Relaxed structures: CdBr2 on GaSe

In the stack, the two sheets are strained by up to about 3% to share a cell.

The stack (Br24Cd12Ga26Se26), relaxed in r2SCAN+rVV10:
88
Lattice="13.6636 0 0 -6.8318 11.833 0 0 0 25.4791" pbc="T T F"
Se 7.884 0.307 7.016
Se 4.205 1.215 7.016
Se 0.526 2.122 7.014
Se 10.511 3.033 7.016
Se 6.833 3.944 7.014
Se 3.157 4.853 7.015
Se -0.525 5.763 7.017
Se 9.458 6.674 7.015
Se 5.783 7.585 7.015
Se 2.105 8.496 7.018
Se -1.576 9.407 7.018
Se -5.256 10.317 7.014
Se 4.732 11.227 7.014
Ga 0 0 8.163
Ga 9.99 0.91 8.164
Ga 6.307 1.823 8.165
Ga 2.626 2.728 8.164
Ga -1.05 3.635 8.164
Ga 8.933 4.55 8.165
Ga 5.258 5.46 8.165
Ga 1.581 6.366 8.164
Ga -2.106 7.282 8.163
Ga 7.882 8.195 8.163
Ga 4.21 9.105 8.163
Ga 0.53 10.018 8.164
Ga -3.157 10.926 8.163
Ga -0.001 0.001 10.588
Ga 9.985 0.911 10.598
Ga 6.308 1.824 10.602
Ga 2.627 2.731 10.597
Ga -1.052 3.64 10.598
Ga 8.933 4.55 10.601
Ga 5.258 5.457 10.6
Ga 1.578 6.367 10.602
Ga -2.103 7.283 10.6
Ga 7.885 8.192 10.593
Ga 4.207 9.101 10.595
Ga 0.531 10.016 10.601
Ga -3.152 10.926 10.594
Se 4.2 1.22 11.741
Se 0.518 2.122 11.735
Se 10.509 3.03 11.748
Se 3.154 4.854 11.75
Se 9.465 6.678 11.743
Se 5.79 7.583 11.737
Se 2.107 8.491 11.749
Se -1.575 9.413 11.745
Se -5.254 10.321 11.724
Se 4.731 11.219 11.733
Se 7.883 0.304 11.75
Se 6.835 3.945 11.756
Se -0.526 5.764 11.751
Br 4.869 0.161 15.306
Br 11.698 0.181 15.317
Br 1.46 2.142 15.313
Br 8.281 2.145 15.296
Br -1.963 4.117 15.3
Br 4.865 4.113 15.298
Br 1.45 6.088 15.296
Br 8.271 6.083 15.304
Br -1.971 8.05 15.303
Br 4.854 8.065 15.31
Br -5.387 10.025 15.327
Br 1.445 10.035 15.299
Cd 0.307 0.171 16.908
Cd 7.14 0.17 16.9
Cd 3.724 2.142 16.903
Cd 10.554 2.144 16.902
Cd 0.307 4.116 16.902
Cd 7.139 4.114 16.9
Cd -3.108 6.087 16.901
Cd 3.722 6.085 16.902
Cd 0.308 8.058 16.901
Cd 7.138 8.057 16.906
Cd -3.106 10.03 16.905
Cd 3.722 10.03 16.904
Br 2.587 0.17 18.5
Br 9.417 0.17 18.498
Br -0.829 2.144 18.499
Br 6.002 2.142 18.496
Br 2.586 4.116 18.498
Br 9.419 4.115 18.497
Br -0.829 6.087 18.498
Br 6 6.087 18.498
Br -4.245 8.057 18.499
Br 2.584 8.058 18.499
Br -0.83 10.029 18.498
Br 6 10.031 18.5
